Relaxed structures: Cmcm CrB(010) on Pa-3 CuS2(100)

4 cells of CrB(010) on 1 of CuS2(100), with [001] along [010]; the film is strained by −0.6% and −0.8% in the plane and +0.5% along its normal. The learned potential PET-MAD placed the film on the substrate, for up to three pairs of terminations. DFT then relaxed up to 6 Å on each side of the interface, with the rest of the substrate held and the rest of the film rigid, and the same atoms of each slab alone.

The interface (24 B, 24 Cr, 8 Cu and 16 S atoms), relaxed in r2SCAN+rVV10:
72
Lattice="5.7607 0 0 0 5.7607 0 0 0 35.84" pbc="T T F"
S 5.145 0.732 7.088
S 3.494 3.613 7.09
Cu 2.983 0.067 7.883
Cu 5.649 2.946 7.882
S 2.281 2.369 8.155
S 0.596 5.249 8.156
S 5.156 2.273 10.063
S 3.484 5.155 10.063
Cu 2.853 2.876 10.565
Cu 0.025 5.757 10.564
S 2.293 0.591 11.188
S 0.588 3.47 11.187
S 5.144 0.664 13.29
S 3.499 3.543 13.291
Cu 2.755 0.009 13.38
Cu 0.127 2.892 13.38
S 2.209 2.204 14.252
S 0.673 5.085 14.251
Cu 4.035 1.182 15.304
Cu 4.594 4.074 15.301
S 4.341 2.621 16.977
S 4.302 5.5 16.981
S 1.439 1.169 17.555
S 1.443 4.05 17.555
Cr 2.932 2.618 18.783
Cr 5.715 2.608 18.79
Cr 2.927 5.489 18.791
Cr 5.712 5.498 18.784
B 1.442 1.172 19.54
B 4.321 1.173 19.513
B 1.441 4.052 19.54
B 4.322 4.053 19.513
B 2.887 1.173 20.479
B 5.756 1.172 20.481
B 2.887 4.052 20.481
B 5.756 4.053 20.479
Cr 1.442 2.612 21.133
Cr 4.321 2.612 21.111
Cr 1.441 5.492 21.133
Cr 4.322 5.493 21.112
Cr 0.002 1.171 22.755
Cr 2.88 1.172 22.755
Cr 0.002 4.052 22.755
Cr 2.881 4.052 22.755
B 1.441 2.611 23.38
B 4.322 2.611 23.38
B 1.441 5.492 23.38
B 4.322 5.492 23.38
B 0.001 2.611 24.401
B 2.881 2.611 24.401
B 0.001 5.492 24.401
B 2.881 5.492 24.401
Cr 1.442 1.173 25.027
Cr 4.322 1.173 25.027
Cr 1.442 4.054 25.027
Cr 4.322 4.054 25.027
Cr 0.001 2.613 26.632
Cr 2.881 2.613 26.632
Cr 0.001 5.493 26.632
Cr 2.881 5.493 26.632
B 1.441 1.171 27.284
B 4.321 1.171 27.284
B 1.441 4.051 27.284
B 4.321 4.051 27.284
B 0.001 1.173 28.372
B 2.881 1.173 28.372
B 0.001 4.053 28.372
B 2.881 4.053 28.372
Cr 1.442 2.612 28.809
Cr 4.322 2.612 28.809
Cr 1.442 5.492 28.809
Cr 4.322 5.492 28.809

The strained slab of Cmcm CrB(010) alone (24 B and 24 Cr atoms), relaxed in r2SCAN+rVV10:
48
Lattice="5.7607 0 0 0 5.7607 0 0 0 23.04" pbc="T T F"
Cr 0.002 2.586 6.603
Cr 2.883 2.586 6.603
Cr 0.002 5.466 6.603
Cr 2.883 5.466 6.603
B 1.442 1.146 7.023
B 4.323 1.146 7.023
B 1.442 4.026 7.023
B 4.323 4.026 7.023
B 0.002 1.146 8.099
B 2.883 1.146 8.099
B 0.002 4.026 8.099
B 2.883 4.026 8.099
Cr 1.442 2.586 8.773
Cr 4.323 2.586 8.773
Cr 1.442 5.466 8.773
Cr 4.323 5.466 8.773
Cr 0.002 1.146 10.379
Cr 2.883 1.146 10.379
Cr 0.002 4.026 10.379
Cr 2.883 4.026 10.379
B 1.442 2.586 11.012
B 4.323 2.586 11.012
B 1.442 5.466 11.012
B 4.323 5.466 11.012
B 0.002 2.586 12.033
B 2.883 2.586 12.033
B 0.002 5.466 12.033
B 2.883 5.466 12.033
Cr 1.443 1.148 12.658
Cr 4.324 1.148 12.658
Cr 1.443 4.028 12.658
Cr 4.324 4.028 12.658
Cr 0.002 2.587 14.264
Cr 2.883 2.587 14.264
Cr 0.002 5.467 14.264
Cr 2.883 5.467 14.264
B 1.442 1.145 14.916
B 4.322 1.145 14.916
B 1.442 4.026 14.916
B 4.322 4.026 14.916
B 0.002 1.147 16.003
B 2.882 1.147 16.003
B 0.002 4.027 16.003
B 2.882 4.027 16.003
Cr 1.443 2.586 16.441
Cr 4.323 2.586 16.441
Cr 1.443 5.467 16.441
Cr 4.323 5.467 16.441
